Relaxed crystal structures

CsO3 (P21/c), relaxed in r2SCAN+U:
{"group": "P2_1/c", "cell": {"a": 6.687, "b": 6.301, "c": 9.037, "beta": 120.76}, "sites": [["Cs", "4e", 0.2394, 0.2422, 0.087], ["O", "4e", 0.0884, 0.5711, 0.7892], ["O", "4e", 0.258, 0.7158, 0.8713], ["O", "4e", 0.3198, 0.7458, 0.0372]]}
